Relaxed structures from a DFT study of InMe3 adsorbed on fluorinated bixbyite In2O3(111), with 3.4 bridging F per nm²

They can include metastable forms and reference structures, such as a clean host or a free molecule. Learned potentials proposed many of the starting structures, and made any amorphous part.

A slab (C3F12H9In49O66), relaxed in r2SCAN+rVV10 with the first 43 atoms held:
139
Lattice="14.3236 0 0 -7.1618 12.4046 0 0 0 30" pbc="T T F"
F 4.151 0.143 5.001
F 12.12 3.526 5
F 5.206 8.733 5
F -0.077 6.39 5.285
F 1.662 9.144 5.285
F -1.592 9.274 5.285
O 3.451 6.006 5.653
O -3.689 6.41 5.653
O 0.231 12.391 5.653
O 8.844 3.03 5.839
O 5.36 3.228 5.839
O 7.274 6.145 5.839
O 10.521 0.148 5.889
O 2.026 3.216 5.889
O 8.93 9.039 5.889
In -1.907 5.341 6.19
In 3.485 8.084 6.189
In -1.586 11.382 6.19
In 3.672 1.929 6.34
In 7.034 1.99 6.258
In 10.812 2.217 6.339
In 9.079 5.097 6.258
In 5.365 5.315 6.258
In 6.994 8.256 6.339
In -0.003 8.269 6.433
In 1.715 5.209 6.535
In -3.512 8.311 6.535
In 1.789 11.287 6.535
In 0.351 2.24 6.654
In -5.401 10.977 6.654
In 5.042 11.591 6.654
O 1.878 0.639 6.799
O 12.827 1.309 6.797
O 6.772 10.455 6.797
O -0.246 4.362 7.107
O 3.502 10.012 7.106
O -3.265 10.432 7.107
O 5.278 0.785 7.202
O 11.001 4.179 7.202
O 5.2 7.438 7.201
O -1.668 7.31 7.318
O 1.661 7.307 7.317
O -0.001 10.191 7.318
O 7.29 2.244 8.34
O 5.438 4.928 8.326
O 8.698 5.199 8.321
O 10.543 1.84 8.533
O 7.458 8.216 8.53
O 3.474 2.345 8.557
O 1.929 4.872 8.729
O -3.901 8.285 8.705
O 1.965 11.653 8.703
O 0.297 2.028 8.838
O -5.56 11.126 8.828
O 5.264 11.649 8.829
In 2.054 0.854 9.134
In 12.54 1.352 9.142
In 6.881 10.184 9.144
In 5.407 1.293 9.21
In 10.485 4.04 9.203
In 5.61 7.069 9.18
In -3.572 10.316 9.302
In 3.576 10.339 9.298
In 7.144 4.133 9.367
In -0.008 4.156 9.36
In 8.914 6.973 9.45
In 8.747 1.205 9.465
In 3.806 4.217 9.509
In 1.76 6.919 9.482
In -2.048 7.373 9.495
In 0.271 10.492 9.465
O 1.9 9.037 9.758
O -1.596 9.528 9.785
O -1.933 3.381 9.91
O -0.297 6.241 9.887
O 5.188 9.038 9.932
O -3.263 12.358 9.911
O 3.81 6.422 10.049
O 6.861 0.049 10.13
O 10.809 5.929 10.089
O 5.544 3.068 10.394
O 8.871 3.324 10.383
O 6.991 6.025 10.387
O 1.653 0.918 11.276
O 12.634 0.943 11.29
O 7.176 10.474 11.285
O 9.099 0.844 11.468
O 9.015 7.477 11.457
O -3.886 10.2 11.507
O 3.623 10.673 11.493
O 0.241 3.902 11.567
O 3.271 4.175 11.597
O 1.639 6.967 11.727
O -1.921 7.62 11.807
O 0.384 10.198 11.816
In 2.126 9.089 11.94
In -1.756 9.663 11.968
In -1.743 3.046 12.074
In 5.389 9.442 12.095
In -3.645 12.306 12.069
In -0.333 6.075 12.183
In 3.669 6.191 12.165
In 7.142 12.385 12.158
In 7.318 0 12.319
In 10.62 6.322 12.294
In 10.819 0.175 12.435
In 1.868 2.811 12.39
In 8.751 9.292 12.449
In 8.953 2.951 12.464
In 5.233 3.173 12.475
In 7.304 6.301 12.458
O -2.149 4.992 12.66
O 3.834 8.199 12.797
O -1.769 11.588 12.764
O 3.696 1.799 12.921
O 7.038 2.116 12.884
O 8.931 5.039 12.891
O 5.481 5.258 12.895
O 10.87 2.219 13.029
O 6.925 8.314 13.016
F -5.565 11.39 13.327
F 5.491 11.467 13.323
F 0.042 1.785 13.351
F 1.939 11.894 13.642
F -4.176 8.129 13.659
F 2.021 3.926 14.2
C 0.134 6.282 14.361
H 1.186 6.568 14.365
H -0.105 5.262 14.667
H -0.484 6.999 14.898
H 4.35 5.627 15.311
H 3.392 7.118 15.308
C 3.598 6.199 15.859
In 1.84 5.002 16.032
H 0.06 3.065 16.4
H 3.996 6.462 16.838
C 0.457 3.795 17.105
H -0.357 4.409 17.488
H 0.94 3.279 17.933

A slab (C3F12H9In49O66), relaxed in r2SCAN+rVV10 with the first 43 atoms held:
139
Lattice="14.3236 0 0 -7.1618 12.4046 0 0 0 30" pbc="T T F"
F 4.151 0.143 5.001
F 12.12 3.526 5
F 5.206 8.733 5
F -0.077 6.39 5.285
F 1.662 9.144 5.285
F -1.592 9.274 5.285
O 3.451 6.006 5.653
O -3.689 6.41 5.653
O 0.231 12.391 5.653
O 8.844 3.03 5.839
O 5.36 3.228 5.839
O 7.274 6.145 5.839
O 10.521 0.148 5.889
O 2.026 3.216 5.889
O 8.93 9.039 5.889
In -1.907 5.341 6.19
In 3.485 8.084 6.189
In -1.586 11.382 6.19
In 3.672 1.929 6.34
In 7.034 1.99 6.258
In 10.812 2.217 6.339
In 9.079 5.097 6.258
In 5.365 5.315 6.258
In 6.994 8.256 6.339
In -0.003 8.269 6.433
In 1.715 5.209 6.535
In -3.512 8.311 6.535
In 1.789 11.287 6.535
In 0.351 2.24 6.654
In -5.401 10.977 6.654
In 5.042 11.591 6.654
O 1.878 0.639 6.799
O 12.827 1.309 6.797
O 6.772 10.455 6.797
O -0.246 4.362 7.107
O 3.502 10.012 7.106
O -3.265 10.432 7.107
O 5.278 0.785 7.202
O 11.001 4.179 7.202
O 5.2 7.438 7.201
O -1.668 7.31 7.318
O 1.661 7.307 7.317
O -0.001 10.191 7.318
O 7.313 2.269 8.321
O 5.457 4.965 8.34
O 8.708 5.227 8.326
O 10.545 1.834 8.53
O 3.48 2.35 8.534
O 7.452 8.22 8.556
O 1.944 4.873 8.703
O -3.91 8.294 8.729
O 1.96 11.637 8.705
O 0.291 2.018 8.83
O -5.557 11.129 8.838
O 5.251 11.653 8.828
In 2.059 0.864 9.143
In 12.537 1.35 9.145
In 6.871 10.195 9.133
In 5.415 1.301 9.203
In 10.477 4.008 9.181
In 5.574 7.071 9.209
In 0.001 4.135 9.299
In 3.555 10.336 9.302
In 7.165 4.147 9.367
In -3.562 10.329 9.361
In 8.741 1.195 9.45
In 3.828 4.223 9.465
In 1.786 6.921 9.465
In 8.907 6.996 9.506
In -2.053 7.418 9.483
In 0.244 10.488 9.496
O -0.289 6.237 9.759
O 1.884 9.019 9.784
O -1.932 3.389 9.933
O 5.168 9.047 9.91
O -1.611 9.538 9.888
O -3.27 12.384 9.91
O 10.816 5.891 10.049
O 6.889 0.076 10.089
O 3.77 6.435 10.13
O 5.602 3.057 10.383
O 8.88 3.334 10.387
O 7.042 6.065 10.393
O 12.643 0.949 11.286
O 1.659 0.985 11.293
O 7.127 10.51 11.275
O 9.127 0.856 11.457
O 0.266 3.926 11.494
O 3.339 4.098 11.468
O 3.612 10.666 11.506
O 9.136 7.481 11.59
O -3.906 10.242 11.57
O -1.951 7.5 11.728
O 1.475 6.97 11.817
O 0.395 10.255 11.807
In -0.358 6.016 11.94
In 2.082 9.09 11.968
In -1.682 3.014 12.095
In 5.315 9.404 12.068
In -3.653 12.388 12.074
In -0.01 0.021 12.161
In 10.684 6.133 12.165
In -1.736 9.652 12.187
In 7.325 0.043 12.295
In 3.499 6.063 12.319
In 10.831 0.176 12.449
In 1.901 2.943 12.435
In 8.66 9.376 12.389
In 8.964 2.926 12.458
In 5.238 3.172 12.464
In 7.291 6.283 12.474
O -1.765 11.766 12.662
O -1.982 4.982 12.796
O 3.756 8.139 12.763
O 7.058 2.148 12.891
O 8.972 5.027 12.896
O 5.472 5.248 12.883
O 6.869 8.301 12.922
O 3.646 1.877 13.029
O 10.897 2.247 13.017
F 0.022 1.911 13.324
F 5.481 11.524 13.328
F -5.645 11.463 13.356
F 2.167 4.774 13.643
F 1.963 11.954 13.659
F -4.757 8.642 14.178
H -2.055 8.083 14.365
C -1.783 9.139 14.365
H -2.549 9.851 14.678
H -0.853 9.316 14.902
H 9.897 5.768 15.325
H -2.658 5.886 15.295
C 10.769 6.153 15.857
In -3.751 8.271 16.021
H -4.455 10.814 16.345
H 10.821 5.686 16.839
C -4.165 10.066 17.083
H -3.282 10.407 17.621
H -4.981 9.918 17.788

A slab (C3F12H9In49O66), relaxed in r2SCAN+rVV10 with the first 43 atoms held:
139
Lattice="14.3236 0 0 -7.1618 12.4046 0 0 0 30" pbc="T T F"
F 4.151 0.143 5.001
F 12.12 3.526 5
F 5.206 8.733 5
F -0.077 6.39 5.285
F 1.662 9.144 5.285
F -1.592 9.274 5.285
O 3.451 6.006 5.653
O -3.689 6.41 5.653
O 0.231 12.391 5.653
O 8.844 3.03 5.839
O 5.36 3.228 5.839
O 7.274 6.145 5.839
O 10.521 0.148 5.889
O 2.026 3.216 5.889
O 8.93 9.039 5.889
In -1.907 5.341 6.19
In 3.485 8.084 6.189
In -1.586 11.382 6.19
In 3.672 1.929 6.34
In 7.034 1.99 6.258
In 10.812 2.217 6.339
In 9.079 5.097 6.258
In 5.365 5.315 6.258
In 6.994 8.256 6.339
In -0.003 8.269 6.433
In 1.715 5.209 6.535
In -3.512 8.311 6.535
In 1.789 11.287 6.535
In 0.351 2.24 6.654
In -5.401 10.977 6.654
In 5.042 11.591 6.654
O 1.878 0.639 6.799
O 12.827 1.309 6.797
O 6.772 10.455 6.797
O -0.246 4.362 7.107
O 3.502 10.012 7.106
O -3.265 10.432 7.107
O 5.278 0.785 7.202
O 11.001 4.179 7.202
O 5.2 7.438 7.201
O -1.668 7.31 7.318
O 1.661 7.307 7.317
O -0.001 10.191 7.318
O 7.318 2.25 8.334
O 5.461 4.952 8.332
O 8.72 5.208 8.338
O 10.546 1.849 8.538
O 3.479 2.341 8.528
O 7.448 8.211 8.543
O 1.936 4.875 8.703
O -3.916 8.286 8.711
O 1.969 11.645 8.707
O 0.294 2.021 8.83
O -5.561 11.136 8.828
O 5.257 11.649 8.828
In 2.062 0.868 9.148
In 12.537 1.352 9.143
In 6.878 10.184 9.144
In 5.422 1.287 9.207
In 10.49 4.051 9.215
In 5.572 7.06 9.212
In 0.003 4.138 9.306
In -3.58 10.333 9.306
In 3.571 10.335 9.305
In 7.165 4.136 9.387
In 8.755 1.205 9.471
In 3.826 4.217 9.456
In 1.784 6.922 9.467
In 8.897 6.978 9.487
In -2.061 7.396 9.466
In 0.271 10.485 9.469
O -0.295 6.25 9.785
O 1.891 9.024 9.787
O -1.606 9.528 9.789
O -1.925 3.396 9.916
O 5.178 9.04 9.92
O -3.259 12.374 9.926
O 6.876 0.04 10.122
O 10.841 5.938 10.134
O 3.761 6.421 10.12
O 5.586 3.046 10.366
O 8.889 3.339 10.418
O 6.998 6.033 10.411
O 1.664 0.967 11.288
O 12.656 0.951 11.279
O 7.165 10.486 11.279
O 9.122 0.836 11.47
O 0.258 3.924 11.504
O 3.319 4.072 11.454
O 9.024 7.451 11.503
O -3.895 10.216 11.495
O 3.623 10.66 11.506
O 1.49 6.968 11.819
O -1.86 7.628 11.832
O 0.371 10.203 11.826
In -0.34 6.023 11.97
In 2.107 9.084 11.974
In -1.776 9.688 11.976
In -0.001 0.001 12.149
In -1.7 3.051 12.077
In 5.352 9.408 12.084
In -3.667 12.349 12.093
In 3.493 6.044 12.312
In -3.641 6.375 12.328
In 0.163 12.395 12.316
In 10.848 0.174 12.435
In 1.892 2.918 12.438
In 5.22 3.158 12.443
In 8.735 9.309 12.424
In 8.951 2.901 12.498
In 7.255 6.298 12.51
O -2.018 5.046 12.712
O 3.789 8.125 12.738
O -1.787 11.617 12.748
O 7.019 2.09 12.818
O 8.981 5.045 12.931
O 5.446 5.226 12.856
O 3.657 1.837 13.008
O 10.911 2.245 12.988
O 6.91 8.334 12.983
F 0.051 1.882 13.315
F -5.559 11.416 13.313
F 5.5 11.51 13.313
F 2.162 4.752 13.628
F -4.114 8.225 13.619
F 1.963 11.901 13.631
H 9.438 2.145 15.038
H 6.341 5.876 15.151
H 7.41 7.299 15.248
H 7.696 2.467 15.252
In 9.032 4.971 15.254
H -2.531 5.084 15.275
H -3.161 6.755 15.254
C 8.7 2.809 15.5
C 7.281 6.26 15.556
C -3.302 5.75 15.661
H 8.837 2.664 16.578
H 7.159 6.276 16.644
H -3.18 5.828 16.744

A slab (C3F12H9In49O66), relaxed in r2SCAN+rVV10 with the first 43 atoms held:
139
Lattice="14.3236 0 0 -7.1618 12.4046 0 0 0 30" pbc="T T F"
F 4.151 0.143 5.001
F 12.12 3.526 5
F 5.206 8.733 5
F -0.077 6.39 5.285
F 1.662 9.144 5.285
F -1.592 9.274 5.285
O 3.451 6.006 5.653
O -3.689 6.41 5.653
O 0.231 12.391 5.653
O 8.844 3.03 5.839
O 5.36 3.228 5.839
O 7.274 6.145 5.839
O 10.521 0.148 5.889
O 2.026 3.216 5.889
O 8.93 9.039 5.889
In -1.907 5.341 6.19
In 3.485 8.084 6.189
In -1.586 11.382 6.19
In 3.672 1.929 6.34
In 7.034 1.99 6.258
In 10.812 2.217 6.339
In 9.079 5.097 6.258
In 5.365 5.315 6.258
In 6.994 8.256 6.339
In -0.003 8.269 6.433
In 1.715 5.209 6.535
In -3.512 8.311 6.535
In 1.789 11.287 6.535
In 0.351 2.24 6.654
In -5.401 10.977 6.654
In 5.042 11.591 6.654
O 1.878 0.639 6.799
O 12.827 1.309 6.797
O 6.772 10.455 6.797
O -0.246 4.362 7.107
O 3.502 10.012 7.106
O -3.265 10.432 7.107
O 5.278 0.785 7.202
O 11.001 4.179 7.202
O 5.2 7.438 7.201
O -1.668 7.31 7.318
O 1.661 7.307 7.317
O -0.001 10.191 7.318
O 7.318 2.251 8.334
O 5.461 4.953 8.332
O 8.72 5.208 8.338
O 10.546 1.849 8.538
O 3.479 2.342 8.528
O 7.448 8.211 8.543
O 1.936 4.875 8.703
O -3.916 8.286 8.711
O 1.969 11.645 8.707
O 0.294 2.021 8.829
O -5.561 11.137 8.828
O 5.257 11.649 8.828
In 2.062 0.868 9.148
In 12.537 1.352 9.143
In 6.878 10.184 9.144
In 5.422 1.287 9.207
In 10.49 4.051 9.215
In 5.572 7.06 9.212
In 0.003 4.138 9.306
In -3.58 10.333 9.306
In 3.571 10.335 9.305
In 7.165 4.136 9.387
In 8.756 1.205 9.471
In 3.826 4.217 9.456
In 1.785 6.921 9.467
In 8.897 6.978 9.487
In -2.061 7.396 9.466
In 0.271 10.485 9.469
O -0.295 6.25 9.785
O 1.891 9.024 9.787
O -1.605 9.528 9.789
O -1.925 3.396 9.916
O 5.178 9.04 9.92
O -3.259 12.375 9.926
O 6.876 0.04 10.122
O 10.841 5.938 10.134
O 3.762 6.421 10.12
O 5.586 3.046 10.366
O 8.89 3.339 10.418
O 6.999 6.034 10.411
O 1.664 0.967 11.287
O 12.656 0.951 11.28
O 7.165 10.487 11.279
O 9.123 0.836 11.469
O 0.258 3.924 11.504
O 3.32 4.072 11.455
O 9.025 7.452 11.503
O -3.894 10.216 11.494
O 3.623 10.66 11.506
O 1.49 6.968 11.819
O -1.859 7.628 11.832
O 0.372 10.203 11.826
In -0.34 6.023 11.97
In 2.107 9.084 11.974
In -1.776 9.688 11.976
In 0 0.001 12.149
In -1.701 3.051 12.078
In 5.352 9.408 12.083
In -3.667 12.349 12.093
In 3.494 6.044 12.313
In -3.641 6.375 12.327
In 0.163 12.395 12.316
In 10.849 0.174 12.436
In 1.893 2.918 12.438
In 5.221 3.158 12.444
In 8.736 9.31 12.424
In 8.951 2.901 12.498
In 7.255 6.299 12.509
O -2.017 5.046 12.712
O 3.789 8.125 12.739
O -1.787 11.617 12.748
O 7.02 2.09 12.817
O 8.981 5.046 12.93
O 5.447 5.226 12.858
O 3.657 1.837 13.008
O 10.911 2.245 12.991
O 6.91 8.335 12.982
F 0.052 1.882 13.315
F -5.558 11.417 13.313
F 5.5 11.51 13.313
F 2.163 4.752 13.628
F -4.112 8.228 13.618
F 1.963 11.901 13.631
H 9.41 2.152 15.043
H 6.354 5.93 15.142
H -3.131 6.732 15.232
H 7.672 2.491 15.259
In 9.033 4.979 15.253
H -2.526 5.054 15.298
H 7.449 7.332 15.256
C 8.68 2.823 15.507
C 7.3 6.292 15.554
C -3.292 5.739 15.66
H 8.818 2.678 16.584
H 7.171 6.3 16.642
H -3.181 5.842 16.742

A slab (C3F12H9In49O66), relaxed in r2SCAN+rVV10 with the first 43 atoms held:
139
Lattice="14.3236 0 0 -7.1618 12.4046 0 0 0 30" pbc="T T F"
F 4.151 0.143 5.001
F 12.12 3.526 5
F 5.206 8.733 5
F -0.077 6.39 5.285
F 1.662 9.144 5.285
F -1.592 9.274 5.285
O 3.451 6.006 5.653
O -3.689 6.41 5.653
O 0.231 12.391 5.653
O 8.844 3.03 5.839
O 5.36 3.228 5.839
O 7.274 6.145 5.839
O 10.521 0.148 5.889
O 2.026 3.216 5.889
O 8.93 9.039 5.889
In -1.907 5.341 6.19
In 3.485 8.084 6.189
In -1.586 11.382 6.19
In 3.672 1.929 6.34
In 7.034 1.99 6.258
In 10.812 2.217 6.339
In 9.079 5.097 6.258
In 5.365 5.315 6.258
In 6.994 8.256 6.339
In -0.003 8.269 6.433
In 1.715 5.209 6.535
In -3.512 8.311 6.535
In 1.789 11.287 6.535
In 0.351 2.24 6.654
In -5.401 10.977 6.654
In 5.042 11.591 6.654
O 1.878 0.639 6.799
O 12.827 1.309 6.797
O 6.772 10.455 6.797
O -0.246 4.362 7.107
O 3.502 10.012 7.106
O -3.265 10.432 7.107
O 5.278 0.785 7.202
O 11.001 4.179 7.202
O 5.2 7.438 7.201
O -1.668 7.31 7.318
O 1.661 7.307 7.317
O -0.001 10.191 7.318
O 5.454 4.942 8.338
O 7.327 2.226 8.354
O 8.743 5.19 8.361
O 3.479 2.346 8.548
O 7.438 8.211 8.537
O 10.549 1.852 8.577
O 1.935 4.883 8.721
O -3.905 8.271 8.723
O 1.97 11.65 8.742
O -5.554 11.135 8.845
O 5.256 11.647 8.846
O 0.286 2.038 8.85
In 2.058 0.867 9.142
In 12.546 1.35 9.109
In 6.88 10.183 9.14
In 5.4 1.304 9.196
In 10.49 4.046 9.213
In 5.57 7.059 9.205
In -0.001 4.16 9.29
In -3.578 10.328 9.323
In 3.575 10.318 9.301
In 7.156 4.116 9.372
In -2.059 7.385 9.442
In 8.77 1.188 9.534
In 3.822 4.223 9.474
In 1.81 6.94 9.453
In 8.88 6.986 9.453
In 0.264 10.479 9.454
O -0.288 6.271 9.809
O 1.869 9.04 9.822
O 5.182 9.035 9.944
O -1.591 9.498 9.858
O -1.926 3.408 9.966
O -3.261 12.373 9.958
O 6.869 0.051 10.121
O 3.771 6.432 10.138
O 10.887 5.91 10.205
O 5.592 3.039 10.406
O 8.895 3.276 10.421
O 6.998 6.011 10.397
O 1.642 1.011 11.302
O 12.643 0.952 11.29
O 7.176 10.467 11.29
O 8.987 7.511 11.447
O 3.314 4.109 11.489
O -3.885 10.193 11.539
O 3.623 10.649 11.529
O 0.216 4.002 11.56
O 9.087 0.802 11.668
O 1.535 6.997 11.844
In -0.291 6.085 11.961
O -1.857 7.567 11.976
In 2.107 9.095 11.996
In -1.769 9.671 12.029
O 0.382 10.273 11.965
In -1.635 3.003 12.051
In 5.376 9.378 12.106
In -7.138 12.387 12.14
In -3.705 12.359 12.113
In 7.136 0.079 12.245
In 3.52 6.081 12.335
In 10.583 6.428 12.305
In 10.94 0.15 12.371
In 1.891 2.949 12.464
In 8.906 2.98 12.489
In 5.191 3.194 12.478
In 7.26 6.295 12.475
In 8.723 9.318 12.451
O 3.8 8.148 12.789
O -1.851 11.621 12.806
O 7.003 2.135 12.913
O 8.99 5.076 12.918
O 5.455 5.253 12.917
O 3.639 1.855 13.037
O -2.002 5.033 13.018
O 10.946 2.343 13.1
O 6.931 8.311 13.052
F -0.016 1.922 13.323
F -5.546 11.446 13.345
F 5.586 11.499 13.32
F 2.088 4.756 13.669
F -4.171 8.117 13.68
F 2.993 12.366 14.324
C -1.954 5.044 14.463
H -1.098 4.468 14.823
H -1.869 6.073 14.824
H 11.443 4.62 14.859
In 10.762 1.838 15.264
H 8.065 2.258 15.266
H 8.89 3.828 15.375
H 12.987 0.38 15.547
C 8.895 2.794 15.729
H -0.9 2.078 15.803
C 12.685 1.31 16.027
H 8.745 2.801 16.808
H 12.634 1.164 17.105

The free adsorbate (C3H9In), relaxed in r2SCAN+rVV10:
13
C3H9In
In 0.008 -0.003 -0.008
C -1.29 0.867 -1.512
H -0.721 1.198 -2.381
H -1.791 1.742 -1.091
H -2.058 0.163 -1.832
C -0.75 -1.566 1.291
H -1.285 -2.319 0.711
H -1.459 -1.135 2.002
H 0.048 -2.049 1.853
C 2.049 0.695 0.213
H 2.73 -0.043 -0.219
H 2.21 1.646 -0.294
H 2.31 0.804 1.266
